Relaxed surfaces of Sr2GeS4 (Ama2)

Miller indices refer to the conventional cell with roughly a = 9.9 Å, b = 10.2 Å, c = 7.2 Å. A slab's termination, or an adsorbate's site, needn't be the most stable one. Unless it was free, the lattice is the bulk crystal's, which may come from another functional.

A (110) slab (6 Ge, 24 S and 12 Sr atoms), relaxed in r2SCAN with the first 14 atoms held:
42
Lattice="7.1634 0 0 0 14.246 0 0 0 25.564" pbc="T T F"
S 4.586 9.097 11.259
S 1.716 11.442 11.526
S 2.274 4.257 11.586
S 4.586 1.532 11.684
Sr 6.791 3.485 12.329
Ge 3.313 10.319 12.607
Sr 3.564 6.575 12.782
Sr 7.145 13.698 12.782
Ge 3.313 2.832 12.957
Sr 6.791 9.666 13.235
S 4.586 11.619 13.88
S 1.716 1.708 14.038
S 2.274 8.894 13.978
S 4.586 4.054 14.305
S 6.199 7.894 7.795
S 0.829 12.75 7.85
S 4.992 0.791 8.02
S 1.595 5.309 8.169
Sr 3.599 7.302 8.976
Ge 6.644 14.011 9.067
Ge 0.061 6.521 9.208
Sr 3.522 3.099 9.256
Sr 7.074 10.305 9.302
Sr 3.041 13.514 9.701
S 0.807 1.132 10.31
S 5.527 5.371 10.265
S 5.66 12.54 10.49
S 1.142 7.829 10.677
S 1.142 5.321 14.887
S 5.66 0.611 15.074
S 5.527 7.78 15.299
S 0.807 12.019 15.254
Sr 3.041 13.883 15.863
Sr 7.074 2.846 16.262
Sr 3.522 10.051 16.308
Ge 0.061 6.63 16.356
Ge 6.644 13.386 16.497
Sr 3.599 5.849 16.588
S 1.595 7.842 17.395
S 4.992 12.36 17.544
S 0.829 0.401 17.714
S 6.199 5.257 17.769

A (001) slab (6 Ge, 24 S and 12 Sr atoms), relaxed in r2SCAN with the first 14 atoms held:
42
Lattice="9.8779 0 0 0 10.2652 0 0 0 25.434" pbc="T T F"
S 7.408 0.754 11.282
S 2.469 9.511 11.282
S 7.408 4.291 11.84
S 2.469 5.974 11.84
Sr 2.469 1.913 12.775
Sr 7.408 8.352 12.775
Ge 7.408 2.314 12.879
Ge 2.469 7.952 12.879
Sr 0 5.133 13.13
Sr 4.939 5.133 13.13
S 5.59 2.26 14.152
S 9.227 2.26 14.152
S 0.651 8.005 14.152
S 4.288 8.005 14.152
S 3.14 4.431 7.889
S 8.079 5.834 7.889
S 2.56 0.812 8.109
S 7.499 9.453 8.109
Ge 2.706 2.702 9.184
Sr 5.799 4.635 9.178
Sr 0.86 5.63 9.178
Ge 7.645 7.563 9.184
Sr 0.024 0.158 9.656
Sr 4.963 10.107 9.656
S 0.819 2.976 10.432
S 5.758 7.289 10.432
S 4.376 2.609 10.69
S 9.315 7.656 10.69
S 2.469 4.256 14.896
S 7.408 6.009 14.896
S 2.47 0.691 15.387
S 7.409 9.574 15.387
Sr 7.396 3.443 16.288
Sr 2.457 6.822 16.288
Sr 4.94 0.003 16.453
Ge 2.47 2.659 16.532
Ge 7.409 7.607 16.532
Sr 0.002 10.262 16.453
S 0.557 2.707 17.645
S 4.384 2.712 17.644
S 5.496 7.558 17.645
S 9.323 7.553 17.644

A (100) slab (8 Ge, 32 S and 16 Sr atoms), relaxed in r2SCAN:
56
Lattice="7.1634 0 0 0 10.2652 0 0 0 35.1558" pbc="T T F"
Sr 7.12 0.141 8.128
S 0.891 7.648 8.403
S 5.067 2.211 8.515
S 2.41 4.248 9.886
Ge 3.517 2.358 10.112
S 5.231 5.957 10.125
S 1.919 0.746 10.156
Ge 6.784 7.506 10.217
Sr 3.116 8.151 10.306
S 5.677 9.453 10.292
Sr 6.866 3.543 10.562
S 4.587 2.323 12.077
S 0.892 7.357 12.058
Sr 0.018 0.045 12.624
Sr 3.436 5.084 12.58
S 1.032 2.9 13.318
S 4.513 7.969 13.293
S 5.874 0.853 15.096
Sr 3.221 1.898 15.13
Ge 6.88 2.846 15.129
S 5.28 4.391 15.1
S 2.217 5.951 15.113
Sr 6.743 7.068 15.089
Ge 3.258 7.927 15.112
S 1.684 9.512 15.117
S 0.996 2.878 16.941
S 4.54 8 16.925
Sr 3.541 5.137 17.571
Sr 7.123 10.261 17.585
S 4.578 2.255 18.215
S 0.958 7.398 18.231
Ge 3.298 2.287 20.027
Sr 6.803 3.234 20.026
S 5.266 5.886 20.039
Ge 6.84 7.471 20.044
S 5.799 9.446 20.043
S 1.698 0.742 20.056
S 2.292 4.279 20.06
Sr 3.162 8.33 20.067
S 4.614 2.233 21.838
S 0.931 7.429 21.863
Sr 3.6 5.088 22.532
Sr 7.018 0.048 22.575
S 1.005 2.809 23.078
S 4.474 8.041 23.098
Sr 3.284 1.59 24.594
Sr 6.698 7.247 24.85
S 2.096 5.945 24.864
Ge 3.202 7.892 24.939
Ge 7.099 2.774 25.043
S 5.501 4.386 24.999
S 1.649 9.441 25.031
S 5.991 0.884 25.27
S 1.485 2.921 26.64
S 4.473 7.75 26.753
Sr 3.538 4.991 27.028

A (010) slab (4 Ge, 16 S and 8 Sr atoms), relaxed in r2SCAN:
28
Lattice="7.1634 0 0 0 9.8779 0 0 0 25.6652" pbc="T T F"
Sr 6.907 5.086 8.294
S 6.093 2.353 8.443
S 1.505 7.369 8.469
Sr 3.437 2.208 9.706
S 4.601 5.735 9.925
S 4.378 9.271 9.919
Ge 3.121 7.442 9.963
Ge 7.012 2.35 10.487
S 1.221 4.113 10.529
S 1.126 0.602 10.754
Sr 6.78 7.915 10.899
S 5.358 2.467 12.022
S 2.219 7.343 11.995
Sr 3.494 4.883 12.762
Sr 3.494 9.822 12.904
S 5.358 7.406 13.643
S 2.219 2.404 13.67
Sr 6.78 2.976 14.767
S 1.126 5.541 14.911
S 1.221 9.052 15.136
Ge 7.012 7.289 15.178
S 4.601 0.797 15.74
Ge 3.121 2.503 15.702
S 4.378 4.332 15.747
Sr 3.437 7.147 15.959
S 1.505 2.43 17.197
S 6.093 7.292 17.223
Sr 6.907 0.147 17.371
